Relaxed structures: Fm-3m SrO(100) on P-4m2 Ga2AsP(001) [zincblende (100)]

5 cells of SrO(100) on 4 of Ga2AsP(001), with [031] along [010]; the film is strained by −3.9% and −3.9% in the plane and +2.3% along its normal. The learned potential PET-MAD placed the film on the substrate, for up to three pairs of terminations. DFT then relaxed up to 6 Å on each side of the interface, with the rest of the substrate held and the rest of the film rigid, and the same atoms of each slab alone.

The interface (16 As, 32 Ga, 35 O, 16 P and 35 Sr atoms), relaxed in r2SCAN+rVV10:
134
Lattice="0 7.8245 0 -7.8245 0 0 0 0 51.84" pbc="T T F"
Ga -5.868 0.003 6.556
Ga -1.956 3.915 6.556
As -3.592 0.006 6.669
As -0.322 0.004 6.675
As -7.504 3.918 6.669
As -4.234 3.916 6.675
Ga -3.911 1.96 8.201
Ga -0.001 1.961 8.197
Ga -7.823 5.872 8.201
Ga -3.913 5.873 8.197
P -5.869 1.95 9.575
P -1.954 1.963 9.574
P -5.866 5.875 9.574
P -1.957 5.862 9.575
Ga -5.868 0 10.905
Ga -1.956 0 10.905
Ga -5.868 3.912 10.905
Ga -1.956 3.912 10.905
As -3.912 0 12.344
As 0 0 12.344
As -3.912 3.912 12.344
As 0 3.912 12.344
Ga -3.912 1.956 13.783
Ga 0 1.956 13.783
Ga -3.912 5.868 13.783
Ga 0 5.868 13.783
P -5.868 1.956 15.125
P -1.956 1.956 15.125
P -5.868 5.868 15.125
P -1.956 5.868 15.125
Ga -5.868 0 16.466
Ga -1.956 0 16.466
Ga -5.868 3.912 16.466
Ga -1.956 3.912 16.466
As -3.912 0 17.905
As 0 0 17.905
As -3.912 3.912 17.905
As 0 3.912 17.905
Ga -3.912 1.956 19.344
Ga 0 1.956 19.344
Ga -3.912 5.868 19.344
Ga 0 5.868 19.344
P -5.868 1.956 20.686
P -1.956 1.956 20.686
P -5.868 5.868 20.686
P -1.956 5.868 20.686
Ga -5.867 0 22.024
Ga -1.956 0 22.014
Ga -5.867 3.912 22.04
Ga -1.956 3.912 22.039
As -3.904 0.021 23.445
As -0.006 7.804 23.444
As -7.824 3.89 23.491
As -3.912 3.934 23.492
Ga -3.834 1.94 24.924
Ga -0.046 1.888 24.928
Ga -3.865 5.937 24.93
Ga -0.075 5.884 24.921
Ga -5.872 3.913 26.227
P -5.833 1.721 26.331
P -1.93 2.138 26.345
P -1.978 5.685 26.343
P -5.902 6.105 26.329
Ga -1.94 7.823 27.171
O -1.921 7.823 29.015
Sr -4.373 0.836 29.515
Sr -1.117 2.432 29.481
Sr -2.726 5.391 29.486
Sr -7.296 6.988 29.506
Sr -5.833 3.912 29.638
O -6.673 1.548 29.784
O -3.498 3.105 29.762
O -0.344 4.717 29.758
O -4.995 6.275 29.781
O -4.238 0.781 32.159
Sr -6.621 1.558 32.219
O -1.152 2.315 32.19
Sr -3.479 3.136 32.216
O -5.834 3.912 32.218
Sr -0.363 4.687 32.214
O -2.691 5.509 32.19
Sr -5.047 6.265 32.218
O -7.429 7.042 32.16
Sr -1.921 -0.001 32.254
O -1.921 -0.001 34.841
Sr -4.269 0.782 34.841
O -6.616 1.564 34.841
Sr -1.139 2.347 34.841
O -3.486 3.129 34.841
Sr -5.834 3.912 34.841
O -0.356 4.694 34.841
Sr -2.704 5.476 34.841
O -5.051 6.259 34.841
Sr -7.398 7.041 34.841
Sr -1.921 -0.001 37.474
O -4.269 0.782 37.474
Sr -6.616 1.564 37.474
O -1.139 2.347 37.474
Sr -3.486 3.129 37.474
O -5.834 3.912 37.474
Sr -0.356 4.694 37.474
O -2.704 5.476 37.474
Sr -5.051 6.259 37.474
O -7.398 7.041 37.474
O -1.921 -0.001 40.107
Sr -4.269 0.782 40.107
O -6.616 1.564 40.107
Sr -1.139 2.347 40.107
O -3.486 3.129 40.107
Sr -5.834 3.912 40.107
O -0.356 4.694 40.107
Sr -2.704 5.476 40.107
O -5.051 6.259 40.107
Sr -7.398 7.041 40.107
O -4.269 0.782 42.73
Sr -6.617 1.563 42.74
O -1.14 2.347 42.73
Sr -3.487 3.128 42.74
O -5.834 3.912 42.73
Sr -0.357 4.693 42.74
O -2.705 5.476 42.73
Sr -5.052 6.258 42.74
O -7.399 7.041 42.73
Sr -1.922 7.823 42.74
O -6.617 1.56 45.265
O -3.487 3.125 45.265
O -0.357 4.69 45.265
O -5.052 6.255 45.265
O -1.922 7.819 45.265
Sr -4.269 0.779 45.361
Sr -1.14 2.344 45.361
Sr -5.834 3.909 45.361
Sr -2.704 5.473 45.361
Sr -7.399 7.038 45.361

The strained slab of Fm-3m SrO(100) alone (35 O and 35 Sr atoms), relaxed in r2SCAN+rVV10:
70
Lattice="0 7.8245 0 -7.8245 0 0 0 0 28.8" pbc="T T F"
Sr -4.263 0.783 6.54
Sr -1.133 2.347 6.54
Sr -5.828 3.912 6.539
Sr -2.698 5.477 6.537
Sr -7.393 7.042 6.539
O -1.915 0 6.611
O -6.61 1.565 6.612
O -3.48 3.13 6.611
O -0.351 4.695 6.611
O -5.045 6.259 6.611
Sr -1.916 0.001 9.148
O -4.263 0.783 9.118
Sr -6.611 1.566 9.149
O -1.133 2.348 9.118
Sr -3.481 3.131 9.148
O -5.828 3.913 9.118
Sr -0.351 4.696 9.148
O -2.698 5.478 9.119
Sr -5.045 6.26 9.148
O -7.393 7.043 9.119
O -1.915 0.002 11.77
Sr -4.263 0.785 11.77
O -6.61 1.567 11.77
Sr -1.133 2.349 11.77
O -3.48 3.132 11.77
Sr -5.827 3.914 11.77
O -0.35 4.697 11.77
Sr -2.698 5.479 11.77
O -5.045 6.262 11.77
Sr -7.392 7.044 11.77
Sr -1.915 0.002 14.402
O -4.263 0.785 14.402
Sr -6.61 1.567 14.402
O -1.133 2.349 14.402
Sr -3.48 3.132 14.402
O -5.827 3.914 14.402
Sr -0.35 4.697 14.402
O -2.698 5.479 14.402
Sr -5.045 6.262 14.402
O -7.392 7.044 14.402
O -1.915 0.002 17.035
Sr -4.263 0.785 17.035
O -6.61 1.567 17.035
Sr -1.133 2.349 17.035
O -3.48 3.132 17.035
Sr -5.827 3.914 17.035
O -0.35 4.697 17.035
Sr -2.698 5.479 17.035
O -5.045 6.262 17.035
Sr -7.392 7.044 17.035
Sr -1.916 0.002 19.668
O -4.263 0.785 19.659
Sr -6.611 1.566 19.668
O -1.134 2.35 19.659
Sr -3.481 3.131 19.668
O -5.828 3.914 19.659
Sr -0.351 4.696 19.668
O -2.698 5.479 19.659
Sr -5.046 6.261 19.668
O -7.393 7.044 19.659
O -6.611 1.563 22.194
O -3.481 3.128 22.194
O -0.351 4.693 22.194
O -5.046 6.257 22.194
O -1.916 7.822 22.194
Sr -4.263 0.782 22.29
Sr -1.133 2.347 22.29
Sr -5.828 3.912 22.29
Sr -2.698 5.476 22.29
Sr -7.393 7.041 22.29

The interface (16 As, 32 Ga, 35 O, 16 P and 35 Sr atoms), relaxed in r2SCAN+rVV10:
134
Lattice="0 7.8245 0 -7.8245 0 0 0 0 51.84" pbc="T T F"
Ga -3.915 1.956 6.538
Ga -0.003 5.868 6.538
P -6.097 1.96 6.655
P -1.734 1.958 6.653
P -5.646 5.87 6.653
P -2.185 5.872 6.655
Ga -5.87 0.002 8.081
Ga -1.961 0.001 8.084
Ga -5.873 3.914 8.084
Ga -1.958 3.914 8.081
As -0.003 0.003 9.544
As -3.916 3.915 9.544
As -0.002 3.91 9.545
As -3.914 7.822 9.545
Ga -3.912 1.956 10.969
Ga 0 1.956 10.969
Ga -3.912 5.868 10.969
Ga 0 5.868 10.969
P -5.868 1.956 12.31
P -1.956 1.956 12.31
P -5.868 5.868 12.31
P -1.956 5.868 12.31
Ga -5.868 0 13.652
Ga -1.956 0 13.652
Ga -5.868 3.912 13.652
Ga -1.956 3.912 13.652
As -3.912 0 15.091
As 0 0 15.091
As -3.912 3.912 15.091
As 0 3.912 15.091
Ga -3.912 1.956 16.53
Ga 0 1.956 16.53
Ga -3.912 5.868 16.53
Ga 0 5.868 16.53
P -5.868 1.956 17.871
P -1.956 1.956 17.871
P -5.868 5.868 17.871
P -1.956 5.868 17.871
Ga -5.868 0 19.213
Ga -1.956 0 19.213
Ga -5.868 3.912 19.213
Ga -1.956 3.912 19.213
As -3.912 0 20.652
As 0 0 20.652
As -3.912 3.912 20.652
As 0 3.912 20.652
Ga -3.912 1.956 22.092
Ga 0 1.956 22.069
Ga -3.912 5.867 22.092
Ga 0 5.868 22.107
P -5.886 1.942 23.41
P -1.938 1.969 23.411
P -5.855 5.849 23.455
P -1.97 5.881 23.455
Ga -5.926 0.019 24.785
Ga -1.896 0.056 24.792
Ga -5.93 3.852 24.797
Ga -1.897 3.889 24.791
Ga -3.914 5.868 26.2
As -3.929 0.343 26.303
As -3.896 3.57 26.307
As -7.817 4.182 26.319
As -0.006 7.535 26.308
Ga -7.822 1.942 27.168
O -7.821 1.931 29.021
Sr -5.379 1.092 29.531
Sr -2.439 2.758 29.534
Sr -7.014 4.354 29.519
Sr -0.803 7.322 29.509
Sr -3.909 5.836 29.639
O -3.077 0.375 29.799
O -4.741 3.474 29.802
O -1.572 5.034 29.781
O -6.247 6.643 29.78
Sr -3.125 0.364 32.236
O -5.506 1.144 32.183
O -2.312 2.705 32.182
Sr -4.693 3.484 32.238
O -7.051 4.239 32.208
Sr -1.557 5.063 32.234
O -3.909 5.837 32.239
Sr -6.261 6.612 32.234
O -0.767 7.435 32.208
Sr -7.821 1.925 32.282
O -3.127 0.36 34.862
Sr -5.474 1.142 34.862
O -7.821 1.925 34.862
Sr -2.344 2.707 34.862
O -4.691 3.49 34.862
Sr -7.039 4.272 34.862
O -1.562 5.054 34.862
Sr -3.909 5.837 34.862
O -6.256 6.619 34.862
Sr -0.779 7.402 34.862
Sr -3.127 0.36 37.495
O -5.474 1.142 37.495
Sr -7.821 1.925 37.495
O -2.344 2.707 37.495
Sr -4.691 3.49 37.495
O -7.039 4.272 37.495
Sr -1.562 5.054 37.495
O -3.909 5.837 37.495
Sr -6.256 6.619 37.495
O -0.779 7.402 37.495
O -3.127 0.36 40.127
Sr -5.474 1.142 40.127
O -7.821 1.925 40.127
Sr -2.344 2.707 40.127
O -4.691 3.49 40.127
Sr -7.039 4.272 40.127
O -1.562 5.054 40.127
Sr -3.909 5.837 40.127
O -6.256 6.619 40.127
Sr -0.779 7.402 40.127
Sr -3.127 0.359 42.76
O -5.475 1.142 42.751
Sr -7.822 1.924 42.76
O -2.345 2.707 42.751
Sr -4.692 3.489 42.76
O -7.04 4.272 42.751
Sr -1.562 5.054 42.76
O -3.91 5.837 42.751
Sr -6.257 6.619 42.76
O -0.78 7.402 42.751
O -3.127 0.356 45.286
O -7.822 1.921 45.286
O -4.692 3.485 45.286
O -1.563 5.05 45.286
O -6.257 6.615 45.286
Sr -5.474 1.139 45.382
Sr -2.345 2.704 45.382
Sr -7.039 4.269 45.382
Sr -3.91 5.834 45.382
Sr -0.78 7.399 45.382
